Relaxed surfaces of RbNaPbO3 (C2/c)

Miller indices refer to the conventional cell with roughly a = 6.0 Å, b = 11.7 Å, c = 5.9 Å, beta = 100.0°. A slab's termination, or an adsorbate's site, needn't be the most stable one. Unless it was free, the lattice is the bulk crystal's, which may come from another functional.

A (110) slab (4 Na, 12 O, 4 Pb and 4 Rb atoms), relaxed in r2SCAN:
24
Lattice="5.9218 0 0 -0.5215 6.6004 0 0 0 25.7226" pbc="T T F"
Na 3.908 5.842 8.218
O 5.677 1.024 8.831
O 3.924 3.806 8.966
Rb 0.968 3.972 8.979
O 2.773 0.269 9.29
Pb 3.943 1.969 9.838
Pb 0.981 0.658 10.526
O 2.175 2.311 11.196
O 0.416 5.442 11.445
O 5.155 1.62 11.577
Rb 3.405 5.184 11.64
Na 0.431 3.429 12.509
Na 3.405 1.907 13.213
Rb 0.431 0.152 14.083
O 4.602 3.716 14.146
O 2.898 6.495 14.277
O 1.661 3.025 14.526
Pb 2.854 4.678 15.196
Pb -0.107 3.367 15.885
O 1.062 5.067 16.433
Rb 2.868 1.364 16.743
O -0.088 1.529 16.756
O 4.08 4.312 16.891
Na 5.328 6.094 17.505

A (10-1) slab (10 Na, 30 O, 10 Pb and 10 Rb atoms), relaxed in r2SCAN:
60
Lattice="7.6826 0 0 0 11.7915 0 0 0 25.2016" pbc="T T F"
O 6.936 0.448 7.905
O 3.095 5.448 7.905
Rb 4.901 2.836 8.024
Rb 1.059 3.06 8.024
Na 1.027 6.819 8.002
Na 4.868 10.868 8.002
O 2.75 0.37 8.083
O 6.591 5.526 8.083
Pb 4.739 6.634 8.142
Pb 0.897 11.054 8.142
O 4.94 8.623 8.159
O 1.099 9.064 8.159
O 2.945 2.762 10.222
O 6.786 3.134 10.222
Pb 2.9 0.729 10.289
Na 6.733 0.874 10.31
Na 2.892 5.022 10.31
Pb 6.742 5.167 10.289
O 4.911 6.266 10.316
Rb 2.9 8.78 10.348
Rb 6.742 8.907 10.348
O 1.069 11.421 10.316
O 0.88 6.28 10.37
O 4.721 11.407 10.37
O 2.989 0.447 12.511
O 6.831 5.448 12.511
Rb 0.94 2.825 12.601
Rb 4.781 3.071 12.601
Pb 0.94 6.603 12.601
Na 4.781 6.754 12.601
O 0.94 8.631 12.601
O 4.781 9.056 12.601
Na 0.94 10.934 12.601
Pb 4.781 11.084 12.601
O 6.574 0.447 12.69
O 2.732 5.448 12.69
O 1.001 6.28 14.831
O 4.842 11.407 14.831
Pb 6.663 0.729 14.913
Na 2.83 0.874 14.892
Na 6.671 5.022 14.892
Pb 2.821 5.167 14.913
O 4.652 6.266 14.886
Rb 6.662 8.78 14.853
Rb 2.821 8.907 14.853
O 0.811 11.421 14.886
O 6.618 2.762 14.98
O 2.777 3.134 14.98
O 4.623 8.623 17.043
O 0.782 9.064 17.043
O 6.813 0.37 17.119
O 2.972 5.526 17.119
Pb 4.824 6.634 17.06
Pb 0.983 11.054 17.06
Rb 4.662 2.836 17.178
Rb 0.821 3.06 17.178
Na 0.854 6.819 17.199
Na 4.695 10.868 17.199
O 2.627 0.448 17.296
O 6.468 5.448 17.296

A (11-1) slab (6 Na, 18 O, 6 Pb and 6 Rb atoms), relaxed in r2SCAN:
36
Lattice="6.6209 0 0 -2.2755 7.3379 0 0 0 28.7692" pbc="T T F"
Rb 0.38 7.286 8.108
O 4.379 2.181 8.825
O 3.128 6.213 8.993
Na 4.727 4.436 9.369
Pb 5.789 0.906 9.508
O 1.086 1.216 10.01
O 0.137 5.26 10.147
Na 2.998 2.045 10.839
Pb 1.992 5.667 10.86
O 4.749 0.389 11.346
O 3.51 4.274 11.392
Rb -0.3 3.082 12.27
Rb -1.245 6.731 12.291
O 1.506 5.455 13.069
O 2.545 2.02 13.238
Na 4.295 0.417 13.625
Pb 3.039 4.071 13.583
O 4.856 4.604 14.311
O -0.306 1.082 14.459
Na 0.255 5.269 15.144
Pb 1.511 1.615 15.186
O 2.005 3.666 15.531
O 3.044 0.231 15.7
Rb 4.85 2.604 16.499
Rb 3.519 6.293 16.478
O 1.04 1.412 17.377
O -0.199 5.297 17.423
Pb 2.558 0.019 17.91
Na 1.552 3.641 17.93
O 4.413 0.426 18.622
O 3.464 4.47 18.759
Pb -1.239 4.78 19.262
Na -0.177 1.25 19.4
O -0.853 6.811 19.777
O 0.171 3.505 19.944
Rb 1.895 5.738 20.661

A (20-1) slab (8 Na, 24 O, 8 Pb and 8 Rb atoms), relaxed in r2SCAN:
48
Lattice="8.5281 0 0 -0.3762 8.5198 0 0 0 27.0876" pbc="T T F"
O 5.65 1.999 8.051
Rb 2.961 1.291 8.617
O 6.926 5.255 8.675
Na 8.065 7.054 8.705
Pb 5.411 3.949 8.788
O 3.427 4.25 9.191
O 8.378 0.698 9.349
Pb 6.335 1.045 9.906
Rb 0.503 3.771 9.901
Na 3.164 6.375 10.044
O 4.524 8.133 10.072
O 5.917 3.012 10.706
O 0.901 6.853 10.677
Pb 0.725 0.317 11.36
O 2.133 1.779 11.371
Na 3.703 3.4 11.481
Rb 6.244 6.125 11.534
O 7.241 0.621 11.977
O 3.295 5.611 12.26
O -0.154 4.513 12.737
Pb 1.258 5.966 12.743
Rb 4.225 0.214 12.828
Na 6.797 2.837 12.831
O 0.774 7.943 13.362
O 4.569 3.264 13.726
Rb 1.494 2.474 14.26
Pb 4.085 5.241 14.344
Na 7.074 8.371 14.257
O 5.497 6.694 14.35
O 2.047 5.597 14.828
O 7.006 2.067 15.11
Rb 7.627 5.083 15.553
Na 1.64 7.808 15.607
O 3.586 0.909 15.717
Pb 4.995 2.371 15.727
O 4.442 4.355 16.411
O 7.954 8.196 16.382
O 0.819 3.075 17.015
Na 2.178 4.833 17.043
Pb 7.912 1.643 17.181
Rb 4.839 7.436 17.186
O 5.87 1.989 17.739
O 1.916 6.958 17.896
Pb -0.068 7.259 18.3
Na 5.806 4.154 18.382
O 6.945 5.953 18.413
Rb 2.758 1.396 18.47
O 0.07 0.689 19.036
